Relaxed surfaces of Pd6CdZn3 (P21/m)

Miller indices refer to the conventional cell with roughly a = 8.2 Å, b = 4.2 Å, c = 9.0 Å, beta = 97.2°. A slab's termination, or an adsorbate's site, needn't be the most stable one. Unless it was free, the lattice is the bulk crystal's, which may come from another functional.

A (31-1) slab with Cd8Pd12 beyond the crystal's formula (16 Cd, 60 Pd and 24 Zn atoms), relaxed in r2SCAN:
100
Lattice="9.8509 0 0 -3.674 13.4165 0 0 0 23.6018" pbc="T T F"
Cd 6.734 9.306 6.939
Cd -0.436 10.648 7.077
Cd 1.05 1.367 7.168
Cd 5.953 3.978 7.227
Zn 1.407 6.673 7.233
Pd 8.447 2.733 7.328
Pd 1.104 4.154 7.322
Zn -1.198 5.31 7.283
Pd 3.647 5.49 7.272
Zn 4.103 7.954 7.265
Cd 4.515 13.34 7.252
Pd 5.824 1.276 7.424
Pd 3.474 2.706 7.408
Pd 6.428 6.658 7.42
Pd 4.358 10.538 7.449
Pd 2.03 11.959 7.386
Pd -0.841 7.852 7.516
Pd 1.824 9.171 7.472
Pd -2.876 11.992 7.461
Pd -0.303 13.352 7.525
Pd 0.197 5.877 9.437
Pd 2.789 7.188 9.428
Pd 5.449 8.518 9.381
Pd 7.554 4.457 9.511
Pd -1.779 9.757 9.478
Zn 3.135 9.752 9.541
Zn 5.784 11.043 9.513
Zn -1.429 12.346 9.55
Zn 4.935 0.255 9.571
Pd 7.428 1.627 9.603
Cd 0.056 3.01 9.648
Cd 2.712 4.341 9.579
Pd 5.158 5.712 9.606
Zn 0.498 8.439 9.574
Pd 9.785 0.202 9.662
Pd 2.533 1.501 9.723
Pd 5.064 2.89 9.734
Zn 7.637 7.073 9.693
Pd 0.818 11.006 9.662
Pd 3.478 12.296 9.692
Pd 1.916 8.9 11.645
Pd 4.525 10.228 11.643
Pd -2.693 11.526 11.626
Zn 6.688 3.317 11.743
Cd 4.416 7.389 11.741
Pd -0.589 7.481 11.7
Pd -0.048 12.786 11.72
Zn 1.313 0.63 11.819
Zn 3.96 1.948 11.821
Pd -0.712 4.672 11.823
Pd 6.889 8.744 11.779
Zn 2.217 11.469 11.781
Zn 4.864 12.787 11.783
Pd 6.225 0.63 11.882
Pd 6.766 5.935 11.902
Cd 1.761 6.028 11.861
Zn -0.511 10.1 11.859
Pd 8.87 1.891 11.976
Pd 1.652 3.189 11.959
Pd 4.261 4.516 11.957
Pd 2.699 1.12 13.91
Pd 5.359 2.41 13.94
Zn -1.46 6.344 13.909
Pd 1.113 10.526 13.867
Pd 3.644 11.915 13.879
Pd -3.608 13.215 13.94
Zn 5.678 4.977 14.028
Pd 1.019 7.704 13.996
Cd 3.465 9.076 14.023
Cd 6.121 10.407 13.953
Pd -1.251 11.789 13.999
Zn 1.242 13.162 14.031
Zn 7.606 1.071 14.052
Zn 0.393 2.373 14.089
Zn 3.042 3.665 14.061
Pd 7.956 3.66 14.124
Pd -1.377 8.96 14.091
Pd 0.728 4.898 14.221
Pd 3.388 6.229 14.174
Pd 5.98 7.539 14.164
Pd 6.48 0.065 16.077
Pd 9.053 1.424 16.141
Pd 4.353 4.246 16.129
Pd 7.018 5.565 16.086
Pd 4.147 1.457 16.216
Pd 1.819 2.878 16.152
Pd -0.251 6.758 16.182
Pd 2.703 10.711 16.194
Pd 0.353 12.14 16.178
Zn 2.074 5.463 16.337
Pd 2.53 7.926 16.33
Zn 7.375 8.107 16.319
Pd 5.073 9.263 16.28
Pd -2.27 10.684 16.274
Cd 1.662 0.076 16.35
Zn 4.77 6.743 16.368
Cd 0.224 9.439 16.375
Cd 5.127 12.049 16.433
Cd 6.613 2.769 16.525
Cd -0.557 4.11 16.663

A (31-1) slab with Cd16Pd24 beyond the crystal's formula (22 Cd, 60 Pd and 18 Zn atoms), relaxed in r2SCAN:
100
Lattice="9.8509 0 0 -3.674 13.4165 0 0 0 23.6018" pbc="T T F"
Cd -1.171 5.251 6.933
Cd 1.421 6.647 6.872
Cd 4.096 7.946 6.892
Cd 6.728 9.299 6.919
Cd -0.462 10.652 7.04
Cd 1.087 1.283 7.137
Cd 6.021 3.904 7.227
Cd 4.535 13.295 7.217
Pd 8.492 2.589 7.34
Pd 1.199 3.991 7.336
Pd 3.732 5.331 7.295
Pd 5.861 1.226 7.439
Pd 3.533 2.619 7.426
Pd 6.423 6.627 7.439
Pd 2.038 11.952 7.384
Pd -0.884 7.911 7.532
Pd 1.778 9.246 7.486
Pd 4.376 10.582 7.456
Pd -2.866 11.961 7.469
Pd -0.28 13.312 7.544
Pd 0.215 5.86 9.4
Pd 2.803 7.172 9.387
Pd 5.439 8.498 9.363
Pd 7.575 4.447 9.508
Pd -1.78 9.749 9.495
Zn 3.145 9.736 9.528
Zn 5.789 11.024 9.524
Zn 4.941 0.247 9.587
Pd 7.432 1.618 9.624
Cd 2.722 4.333 9.608
Pd 5.175 5.699 9.633
Zn 0.51 8.414 9.563
Zn -1.433 12.334 9.558
Pd 9.788 0.193 9.654
Pd 2.535 1.489 9.733
Pd 5.071 2.882 9.748
Cd 0.066 3 9.655
Zn 7.639 7.058 9.696
Pd 0.814 10.997 9.658
Pd 3.483 12.29 9.688
Pd 1.914 8.901 11.623
Pd 4.518 10.227 11.634
Pd -2.7 11.524 11.628
Zn 6.696 3.323 11.739
Cd 4.412 7.381 11.745
Pd -0.596 7.482 11.682
Pd -0.048 12.787 11.713
Zn 1.31 0.626 11.824
Zn 3.962 1.948 11.832
Pd -0.695 4.68 11.818
Pd 6.872 8.737 11.784
Zn 2.215 11.469 11.77
Zn 4.867 12.791 11.778
Pd 6.225 0.629 11.889
Pd 6.773 5.935 11.919
Cd 1.765 6.036 11.857
Zn -0.519 10.093 11.863
Pd 8.876 1.893 11.974
Pd 1.659 3.189 11.967
Pd 4.263 4.516 11.979
Pd 2.694 1.126 13.914
Pd 5.363 2.419 13.944
Zn -1.462 6.358 13.906
Cd 6.111 10.416 13.947
Pd 1.106 10.535 13.854
Pd 3.642 11.927 13.869
Pd -3.611 13.224 13.948
Zn 7.61 1.082 14.043
Zn 5.667 5.002 14.038
Pd 1.002 7.718 13.968
Cd 3.455 9.084 13.994
Pd -1.255 11.799 13.977
Zn 1.236 13.169 14.015
Zn 0.388 2.392 14.078
Zn 3.032 3.681 14.073
Pd 7.957 3.667 14.107
Pd -1.398 8.969 14.093
Pd 0.738 4.918 14.238
Pd 3.374 6.245 14.215
Pd 5.962 7.556 14.201
Pd 6.457 0.104 16.058
Pd 9.043 1.455 16.133
Pd 1.801 2.834 16.146
Pd 4.398 4.17 16.115
Pd 7.061 5.505 16.069
Pd 4.139 1.465 16.218
Pd -0.246 6.79 16.163
Pd 2.644 10.798 16.176
Pd 0.315 12.191 16.163
Pd 2.445 8.086 16.306
Pd 4.978 9.425 16.266
Pd -2.315 10.828 16.262
Cd 1.642 0.122 16.385
Cd 0.156 9.513 16.375
Cd 5.09 12.134 16.464
Cd 6.638 2.764 16.562
Cd -0.551 4.117 16.683
Cd 2.081 5.471 16.71
Cd 4.756 6.77 16.73
Cd 7.347 8.165 16.669

A (31-1) slab (10 Cd, 60 Pd and 30 Zn atoms), relaxed in r2SCAN:
100
Lattice="9.8509 0 0 -3.674 13.4165 0 0 0 23.6018" pbc="T T F"
Cd 1.04 1.357 7.195
Zn 1.405 6.703 7.241
Pd 8.354 2.809 7.316
Pd 1.092 4.17 7.307
Zn -1.21 5.368 7.277
Pd 3.69 5.484 7.275
Zn 4.082 7.972 7.274
Zn 6.724 9.272 7.279
Cd 4.523 13.346 7.268
Pd 5.833 1.369 7.411
Pd 3.496 2.724 7.406
Pd 6.408 6.669 7.422
Zn -0.411 10.679 7.396
Pd 2.03 11.974 7.396
Zn 5.886 4.013 7.522
Pd -0.885 7.962 7.506
Pd 1.763 9.229 7.476
Pd 4.419 10.516 7.45
Pd -2.809 11.854 7.481
Pd -0.307 13.305 7.523
Pd 0.19 5.894 9.418
Pd 2.784 7.2 9.421
Pd 5.439 8.512 9.403
Zn 4.942 0.266 9.541
Pd 7.542 4.474 9.487
Pd -1.786 9.779 9.49
Zn 3.136 9.763 9.527
Zn 5.776 11.044 9.543
Pd 9.788 0.192 9.648
Pd 7.43 1.63 9.593
Cd 0.043 3.014 9.618
Cd 2.701 4.347 9.566
Pd 5.149 5.71 9.615
Zn 0.488 8.445 9.577
Zn -1.427 12.36 9.577
Pd 2.533 1.505 9.704
Pd 5.06 2.891 9.744
Zn 7.636 7.084 9.686
Pd 0.824 11.015 9.684
Pd 3.481 12.299 9.693
Pd 1.921 8.908 11.638
Pd -2.696 11.527 11.649
Zn 6.694 3.324 11.727
Pd -0.591 7.479 11.701
Pd 4.524 10.222 11.66
Pd -0.04 12.784 11.734
Zn 1.315 0.631 11.811
Zn 3.943 1.94 11.813
Pd -0.712 4.672 11.801
Cd 1.764 6.034 11.845
Cd 4.413 7.383 11.757
Pd 6.889 8.745 11.8
Zn 2.234 11.476 11.788
Zn 4.862 12.785 11.791
Pd 6.217 0.633 11.868
Pd 1.653 3.194 11.942
Pd 6.768 5.938 11.901
Zn -0.517 10.092 11.874
Pd 8.873 1.889 11.953
Pd 4.256 4.509 11.963
Pd 2.696 1.117 13.909
Pd 5.353 2.401 13.918
Zn -1.46 6.333 13.916
Pd 1.117 10.525 13.858
Pd 3.644 11.912 13.898
Zn 7.604 1.057 14.025
Zn 5.689 4.972 14.024
Pd 1.028 7.707 13.987
Cd 3.476 9.069 14.035
Cd 6.134 10.403 13.983
Pd -1.253 11.786 14.009
Pd -3.612 13.225 13.953
Zn 0.401 2.372 14.059
Pd 7.963 3.638 14.112
Zn 3.041 3.654 14.075
Pd -1.365 8.942 14.115
Zn 1.234 13.151 14.06
Pd 0.738 4.904 14.199
Pd 3.393 6.217 14.18
Pd 5.987 7.523 14.183
Pd 6.484 0.111 16.078
Pd 8.986 1.562 16.121
Pd 4.414 4.188 16.126
Pd 7.062 5.455 16.096
Zn 0.29 9.403 16.08
Pd 4.146 1.442 16.205
Zn 6.588 2.738 16.206
Pd 1.758 2.9 16.152
Pd -0.231 6.748 16.179
Pd 2.681 10.693 16.196
Pd 0.344 12.048 16.19
Cd 1.654 0.07 16.334
Zn -0.547 4.145 16.323
Zn 2.095 5.445 16.328
Pd 2.487 7.932 16.327
Zn 7.387 8.048 16.325
Pd 5.085 9.247 16.295
Pd -2.177 10.607 16.286
Zn 4.772 6.714 16.361
Cd 5.137 12.06 16.407

A (31-1) slab with Cd2 beyond the crystal's formula (12 Cd, 60 Pd and 30 Zn atoms), relaxed in r2SCAN:
102
Lattice="9.8509 0 0 -3.674 13.4165 0 0 0 27.6655" pbc="T T F"
Cd 8.244 0.012 7.313
Cd 2.773 4.358 9.224
Cd 0.085 2.931 9.286
Pd 0.236 5.807 9.346
Pd 2.827 7.165 9.338
Zn 0.527 8.364 9.307
Pd 5.431 8.482 9.306
Zn 3.138 9.685 9.263
Zn 5.828 10.969 9.288
Zn -1.369 12.273 9.301
Zn 4.996 0.27 9.422
Pd 7.436 1.566 9.375
Pd 7.565 4.374 9.438
Pd 5.229 5.725 9.437
Pd 0.02 0.098 9.465
Pd 2.609 1.441 9.516
Pd -1.7 9.671 9.458
Pd 0.854 10.959 9.543
Pd 3.488 12.205 9.487
Pd 5.099 2.895 9.564
Zn 7.622 7.013 9.552
Pd 1.92 8.901 11.449
Pd 4.516 10.22 11.437
Pd -2.685 11.528 11.427
Pd -0.581 7.485 11.517
Pd -0.044 12.784 11.524
Zn 1.339 0.637 11.589
Zn 3.981 1.953 11.616
Zn 6.674 3.276 11.571
Pd -0.697 4.633 11.617
Cd 1.769 6.021 11.645
Cd 4.428 7.359 11.597
Pd 6.876 8.727 11.641
Zn 2.224 11.454 11.618
Zn 4.87 12.776 11.564
Pd 6.236 0.61 11.709
Pd 8.887 1.89 11.718
Pd 1.665 3.198 11.675
Pd 4.257 4.52 11.738
Zn -0.485 10.092 11.724
Pd 6.787 5.903 11.776
Pd 2.712 1.121 13.689
Pd 1.14 10.492 13.732
Pd 3.653 11.915 13.677
Pd -3.593 13.232 13.699
Zn 7.64 1.07 13.818
Zn 0.413 2.381 13.823
Pd 5.368 2.377 13.766
Zn 3.043 3.641 13.842
Zn 5.667 4.952 13.848
Zn -1.431 6.333 13.757
Pd 1.017 7.682 13.836
Cd 6.14 10.392 13.79
Pd -1.235 11.756 13.83
Pd 7.939 3.645 13.899
Pd -1.358 8.947 13.933
Cd 3.493 9.047 13.875
Zn 1.214 13.105 13.908
Pd 0.744 4.9 13.976
Pd 3.375 6.206 13.967
Pd 5.98 7.523 13.988
Pd 6.52 0.118 15.889
Pd 9.05 1.502 15.927
Pd 4.42 4.132 15.948
Zn 0.267 9.346 15.942
Cd 1.687 0.001 16.02
Pd 4.153 1.389 16.048
Pd 1.791 2.824 15.99
Zn -0.525 4.068 16.05
Pd 7.071 5.412 15.957
Zn 7.409 7.984 16.048
Pd 2.757 10.712 16.024
Zn 6.633 2.745 16.095
Zn 2.117 5.385 16.077
Pd -0.174 6.654 16.141
Zn 4.763 6.663 16.101
Pd 0.363 11.954 16.149
Cd 5.205 12.079 16.069
Pd 2.467 7.91 16.239
Pd 5.117 9.219 16.228
Pd -2.138 10.537 16.217
Pd 8.208 3.126 18.102
Pd 0.847 4.581 18.15
Pd -1.072 8.48 18.122
Zn 2.011 12.425 18.113
Pd 8.078 0.297 18.228
Pd 5.742 1.648 18.228
Zn -1.54 5.752 18.244
Pd 3.436 5.923 18.2
Pd 6.145 7.233 18.179
Pd 1.482 9.767 18.208
Pd 3.22 0.215 18.32
Pd 5.871 4.455 18.29
Pd -3.044 12.273 18.327
Cd 0.684 1.664 18.442
Cd 3.372 3.09 18.379
Zn 1.152 7.165 18.364
Zn 3.805 8.469 18.378
Zn 6.495 9.753 18.402
Pd 4.202 10.957 18.359
Zn -0.745 11.075 18.358
Cd 5.063 6.01 20.352

A (31-1) slab with Pd12Zn8 beyond the crystal's formula (8 Cd, 60 Pd and 32 Zn atoms), relaxed in r2SCAN:
100
Lattice="9.8509 0 0 -3.674 13.4165 0 0 0 23.6018" pbc="T T F"
Cd 1.02 1.341 7.2
Zn 1.407 6.706 7.245
Pd 8.371 2.741 7.333
Pd 1.097 4.162 7.31
Zn -1.217 5.335 7.286
Pd 3.699 5.5 7.276
Zn 4.081 8.006 7.274
Zn 6.722 9.286 7.284
Pd 5.875 1.354 7.409
Pd 3.511 2.718 7.403
Pd 6.409 6.673 7.419
Zn -0.427 10.69 7.397
Pd 2.067 12.007 7.406
Zn 5.893 4.012 7.518
Pd -0.888 7.953 7.506
Pd 1.758 9.247 7.473
Pd 4.426 10.582 7.464
Pd -2.845 11.883 7.485
Pd -0.302 13.306 7.519
Zn 4.431 13.364 7.55
Pd 0.19 5.893 9.416
Pd 2.788 7.203 9.419
Pd 5.439 8.516 9.399
Zn 4.946 0.273 9.538
Pd 7.544 4.461 9.488
Pd -1.783 9.778 9.488
Zn 3.138 9.762 9.523
Pd 9.772 0.192 9.621
Pd 7.422 1.62 9.609
Cd 0.048 3.014 9.624
Cd 2.707 4.351 9.56
Pd 5.157 5.713 9.615
Zn 0.49 8.447 9.573
Zn 5.781 11.042 9.558
Zn -1.434 12.361 9.566
Pd 2.533 1.506 9.697
Pd 5.063 2.897 9.735
Zn 7.634 7.077 9.685
Pd 0.827 11.022 9.673
Pd 3.481 12.293 9.72
Pd 1.92 8.904 11.638
Pd -2.692 11.528 11.648
Zn 6.688 3.323 11.735
Pd -0.593 7.48 11.697
Pd 4.518 10.222 11.665
Pd -0.042 12.792 11.717
Zn 1.303 0.631 11.796
Zn 3.955 1.947 11.801
Pd -0.711 4.671 11.804
Cd 1.762 6.033 11.844
Cd 4.415 7.383 11.757
Pd 6.888 8.746 11.798
Zn 2.222 11.47 11.801
Zn 4.874 12.785 11.806
Pd 6.219 0.625 11.884
Pd 1.659 3.195 11.937
Pd 6.77 5.937 11.905
Zn -0.511 10.093 11.866
Pd 8.869 1.888 11.954
Pd 4.257 4.512 11.964
Pd 2.695 1.124 13.882
Pd 5.35 2.395 13.929
Zn -1.457 6.339 13.917
Pd 1.114 10.52 13.867
Pd 3.644 11.91 13.905
Zn 7.61 1.056 14.036
Zn 0.396 2.375 14.044
Zn 5.687 4.969 14.029
Pd 1.02 7.704 13.986
Cd 3.47 9.065 14.041
Cd 6.129 10.402 13.978
Pd -1.246 11.796 13.993
Pd -3.595 13.225 13.98
Pd 7.96 3.639 14.114
Zn 3.039 3.654 14.079
Pd -1.367 8.955 14.113
Zn 1.231 13.144 14.063
Pd 0.737 4.901 14.202
Pd 3.389 6.213 14.182
Pd 5.987 7.523 14.186
Zn 1.746 0.053 16.052
Pd 6.479 0.11 16.083
Pd 9.022 1.533 16.117
Pd 1.751 2.834 16.138
Pd 4.419 4.17 16.128
Pd 7.065 5.463 16.095
Zn 0.284 9.404 16.084
Pd 4.11 1.41 16.196
Zn 6.604 2.727 16.205
Pd -0.232 6.743 16.183
Pd 2.666 10.698 16.199
Pd 0.302 12.062 16.193
Zn -0.545 4.131 16.318
Zn 2.096 5.41 16.327
Pd 2.478 7.916 16.326
Zn 7.394 8.081 16.316
Pd 5.08 9.255 16.292
Pd -2.194 10.676 16.269
Zn 4.77 6.711 16.357
Cd 5.157 12.076 16.402

A (31-1) slab with Zn2 beyond the crystal's formula (10 Cd, 60 Pd and 32 Zn atoms), relaxed in r2SCAN:
102
Lattice="9.8509 0 0 -3.674 13.4165 0 0 0 27.5939" pbc="T T F"
Zn 6.528 3.242 7.615
Cd 0.087 2.936 9.249
Cd 2.757 4.386 9.184
Zn 3.136 9.719 9.238
Pd 7.42 1.581 9.306
Pd 0.264 5.832 9.323
Pd 2.835 7.19 9.292
Zn 0.527 8.385 9.271
Pd 5.42 8.492 9.259
Zn 5.809 10.978 9.27
Zn -1.404 12.281 9.271
Pd 9.808 0.104 9.444
Zn 4.984 0.256 9.374
Pd 7.645 4.448 9.419
Pd 5.242 5.708 9.357
Pd -1.706 9.686 9.417
Pd 2.571 1.437 9.486
Pd 5.029 2.873 9.538
Zn 7.616 7.058 9.515
Pd 0.847 10.977 9.5
Pd 3.494 12.24 9.471
Pd 1.92 8.908 11.416
Pd 4.514 10.203 11.418
Pd -2.685 11.517 11.399
Zn 1.307 0.632 11.539
Zn 6.671 3.287 11.526
Cd 4.445 7.342 11.542
Pd -0.577 7.483 11.482
Pd -0.061 12.788 11.478
Zn 4.858 12.772 11.525
Zn 3.951 1.937 11.607
Pd 1.67 3.205 11.634
Pd -0.667 4.647 11.618
Cd 1.792 6.038 11.615
Pd 6.879 8.721 11.605
Zn 2.22 11.463 11.573
Pd 6.221 0.628 11.657
Pd 8.87 1.899 11.661
Pd 4.264 4.507 11.711
Pd 6.795 5.9 11.738
Zn -0.485 10.091 11.685
Pd 2.681 1.116 13.644
Pd 3.647 11.917 13.635
Pd 5.367 2.38 13.733
Zn -1.423 6.334 13.729
Pd 1.137 10.492 13.696
Pd -3.607 13.231 13.657
Zn 7.634 1.065 13.773
Zn 0.406 2.386 13.773
Zn 3.05 3.635 13.821
Zn 5.673 4.956 13.821
Pd 1.017 7.682 13.802
Cd 3.494 9.043 13.836
Cd 6.139 10.395 13.758
Pd -1.235 11.756 13.792
Pd 7.94 3.641 13.861
Pd 3.39 6.208 13.937
Pd -1.355 8.946 13.898
Zn 1.205 13.104 13.865
Pd 0.775 4.906 13.95
Pd 5.986 7.521 13.959
Pd 6.512 0.122 15.856
Pd 9.043 1.515 15.883
Pd 4.437 4.122 15.933
Pd 7.086 5.394 15.937
Zn 0.267 9.348 15.909
Pd 4.124 1.374 15.976
Pd 1.786 2.817 15.96
Zn -0.495 4.085 15.987
Zn 7.413 7.975 16.021
Pd 2.754 10.717 15.989
Cd -2.01 13.4 15.979
Zn 6.636 2.735 16.068
Zn 2.149 5.389 16.055
Pd -0.157 6.651 16.115
Zn 4.775 6.666 16.069
Pd 0.359 11.955 16.112
Cd 5.188 12.096 16.052
Pd 2.467 7.921 16.195
Pd 5.119 9.235 16.176
Pd -2.138 10.53 16.178
Pd 8.278 3.148 18.056
Pd 0.885 4.585 18.108
Pd 6.139 7.198 18.123
Pd -1.065 8.461 18.094
Zn 2.017 12.38 18.079
Pd 8.065 0.314 18.237
Pd 5.662 1.573 18.175
Zn -1.527 5.766 18.22
Pd 3.499 5.917 18.15
Pd 1.488 9.752 18.177
Pd 3.192 0.19 18.271
Cd 3.369 3.085 18.344
Pd 5.887 4.441 18.287
Zn 1.186 7.157 18.323
Zn 3.824 8.46 18.324
Pd 4.214 10.946 18.335
Zn -0.744 11.053 18.323
Pd -3.053 12.248 18.302
Cd 0.699 1.636 18.41
Zn 6.497 9.719 18.356
Zn 6.779 2.779 19.979

A (31-1) slab with Cd2Zn2 beyond the crystal's formula (12 Cd, 60 Pd and 32 Zn atoms), relaxed in r2SCAN:
104
Lattice="9.8509 0 0 -3.674 13.4165 0 0 0 27.7569" pbc="T T F"
Cd 1.85 6.027 7.362
Zn -1.91 13.138 7.581
Zn 7.617 0.981 9.346
Pd 2.755 1.128 9.347
Zn 0.426 2.288 9.3
Zn 3.109 3.615 9.322
Zn 5.76 4.888 9.346
Cd 3.542 8.959 9.328
Cd 6.218 10.371 9.262
Pd 1.039 7.584 9.418
Pd -1.154 11.716 9.442
Pd 3.669 11.833 9.391
Pd 6.217 13.185 9.361
Pd 5.419 2.296 9.503
Pd 0.764 4.811 9.532
Pd 3.477 6.14 9.514
Zn -1.4 6.288 9.462
Pd 1.177 10.379 9.488
Pd 7.987 3.564 9.585
Pd 6.066 7.469 9.553
Pd -1.294 8.907 9.609
Zn 1.235 13.035 9.578
Pd 9.052 1.501 11.488
Pd 1.798 2.824 11.478
Pd 4.441 4.14 11.477
Pd 6.545 0.094 11.564
Zn 2.145 5.386 11.611
Pd 7.087 5.389 11.565
Zn 4.797 6.663 11.632
Zn 0.273 9.302 11.621
Cd -1.971 13.387 11.634
Pd 4.159 1.335 11.697
Zn -0.494 4.058 11.664
Zn 7.437 7.977 11.657
Pd 5.122 9.225 11.712
Pd 2.753 10.657 11.671
Cd 5.214 12.04 11.702
Zn 6.642 2.703 11.766
Pd -0.161 6.631 11.754
Pd 2.487 7.916 11.762
Pd -2.144 10.55 11.78
Pd 0.387 11.936 11.805
Pd 0.936 4.519 13.726
Pd 3.539 5.838 13.739
Pd 6.169 7.142 13.729
Cd 3.42 2.997 13.841
Pd 8.265 3.095 13.772
Pd -1.031 8.406 13.805
Zn 2.02 12.354 13.805
Pd 8.146 0.287 13.882
Cd 0.772 1.652 13.916
Pd 5.897 4.362 13.875
Zn 1.239 7.088 13.867
Zn 3.876 8.405 13.861
Zn 6.492 9.66 13.895
Zn -0.722 10.977 13.89
Pd 3.255 0.13 14.03
Pd 5.777 1.553 13.985
Zn -1.502 5.711 13.952
Pd 1.549 9.659 13.952
Pd 4.199 10.923 14.028
Pd -3.022 12.227 14.018
Zn 7.4 1.946 15.991
Pd 0.13 6.129 15.952
Pd 2.662 7.515 15.977
Pd 5.246 8.84 16.045
Pd -1.97 10.149 15.994
Pd 0.678 11.434 16.003
Zn 4.686 0.59 16.093
Pd 0.033 3.314 16.06
Cd 2.489 4.678 16.123
Cd 5.154 6.025 16.055
Pd 7.616 7.408 16.086
Zn 0.245 8.763 16.136
Zn 2.931 10.088 16.1
Zn 5.571 11.402 16.125
Zn -1.627 12.679 16.146
Pd 7.498 4.554 16.193
Pd 3.282 12.676 16.192
Pd 9.602 0.509 16.28
Pd 2.393 1.824 16.279
Pd 4.99 3.147 16.269
Pd 1.811 9.158 18.148
Pd 6.055 1.084 18.172
Zn -0.718 5.03 18.179
Pd 4.302 10.596 18.203
Pd -2.959 11.925 18.243
Pd -0.246 13.254 18.225
Pd 8.623 2.353 18.254
Pd 1.672 6.349 18.314
Pd -0.659 7.686 18.269
Pd -0.522 10.481 18.339
Zn 1.917 11.777 18.294
Zn 1.082 1.034 18.435
Pd 1.437 3.52 18.41
Zn 6.426 3.668 18.411
Pd 4.151 4.881 18.396
Pd 6.699 6.232 18.366
Cd 6.826 9.106 18.429
Zn 4.608 13.177 18.411
Zn 3.765 2.36 18.457
Cd 4.151 7.694 18.495
Zn 2.428 4.927 20.176
Cd -1.332 12.038 20.395

A (31-1) slab with Cd4 beyond the crystal's formula (14 Cd, 60 Pd and 30 Zn atoms), relaxed in r2SCAN:
104
Lattice="9.8509 0 0 -3.674 13.4165 0 0 0 27.8512" pbc="T T F"
Cd 3.042 3.894 7.294
Cd 0.033 3.056 7.399
Cd 4.489 7.389 9.29
Zn 1.369 0.552 9.397
Zn 4.055 1.854 9.409
Cd 1.785 6.002 9.408
Pd 1.95 8.841 9.429
Pd 4.544 10.185 9.416
Zn 2.254 11.392 9.389
Pd -2.699 11.492 9.389
Zn 4.868 12.703 9.351
Pd 1.723 3.119 9.534
Zn 6.729 3.285 9.51
Pd -0.727 4.594 9.486
Pd -0.581 7.402 9.528
Pd 6.943 8.748 9.512
Pd 6.267 0.559 9.634
Pd 8.89 1.805 9.582
Pd 4.346 4.471 9.561
Pd 6.805 5.925 9.64
Zn -0.512 10.037 9.644
Pd 0.029 12.684 9.558
Pd 2.717 1.134 11.512
Pd 3.65 11.906 11.542
Pd -3.616 13.226 11.54
Pd 5.357 2.391 11.619
Pd 1.145 10.507 11.603
Zn 7.62 1.044 11.717
Zn 0.427 2.368 11.657
Zn 3.066 3.653 11.678
Zn 5.713 4.968 11.706
Zn -1.46 6.287 11.663
Pd 1.028 7.648 11.704
Cd 3.489 9.032 11.733
Cd 6.15 10.369 11.681
Pd -1.256 11.737 11.736
Pd 7.96 3.611 11.829
Pd 0.767 4.895 11.801
Pd 3.396 6.205 11.772
Pd 5.974 7.532 11.818
Zn 1.246 13.111 11.816
Pd -1.345 8.916 11.864
Pd 6.543 0.081 13.828
Pd 9.062 1.512 13.764
Pd 1.812 2.828 13.799
Pd 4.444 4.136 13.782
Zn 0.296 9.35 13.834
Pd 4.172 1.353 13.921
Zn -0.475 4.083 13.919
Zn 2.138 5.388 13.916
Pd 7.093 5.39 13.868
Zn 4.774 6.656 13.935
Zn 7.387 7.96 13.932
Pd 2.74 10.69 13.93
Cd -1.98 13.409 13.876
Zn 6.617 2.693 14.017
Pd -0.181 6.653 13.984
Pd 0.369 11.962 14.023
Cd 5.219 12.05 13.975
Pd 2.468 7.908 14.069
Pd 5.1 9.215 14.053
Pd -2.15 10.531 14.087
Pd 8.257 3.127 15.987
Pd 0.938 4.511 16.033
Pd -1.048 8.432 16.022
Zn 1.992 12.349 16.036
Pd 8.168 0.306 16.115
Cd 3.423 3.011 16.119
Pd 5.884 4.395 16.147
Pd 3.517 5.839 16.08
Zn 1.199 7.075 16.145
Pd 6.145 7.149 16.05
Zn -0.708 10.999 16.134
Pd 5.768 1.537 16.248
Cd 0.762 1.674 16.17
Zn -1.479 5.756 16.188
Zn 3.846 8.39 16.173
Pd 1.556 9.652 16.232
Zn 6.485 9.675 16.194
Pd 3.262 0.137 16.309
Pd 4.195 10.909 16.339
Pd -2.996 12.234 16.311
Zn 7.424 2.006 18.208
Pd 0.107 6.118 18.211
Pd 0.645 11.485 18.218
Pd -0.031 3.296 18.339
Pd 7.493 4.642 18.323
Pd 2.566 7.572 18.29
Zn 0.184 8.759 18.341
Pd 5.189 8.924 18.317
Pd -1.978 10.239 18.269
Pd 3.209 12.776 18.293
Pd 2.368 1.858 18.435
Pd 4.962 3.202 18.422
Cd 5.127 6.042 18.443
Pd 7.639 7.449 18.365
Zn 2.858 10.189 18.443
Pd 9.611 0.551 18.462
Zn 4.659 0.651 18.463
Zn 5.543 11.492 18.454
Zn -1.629 12.757 18.5
Cd 2.424 4.655 18.561
Cd 6.879 8.987 20.452
Cd 3.87 8.15 20.557
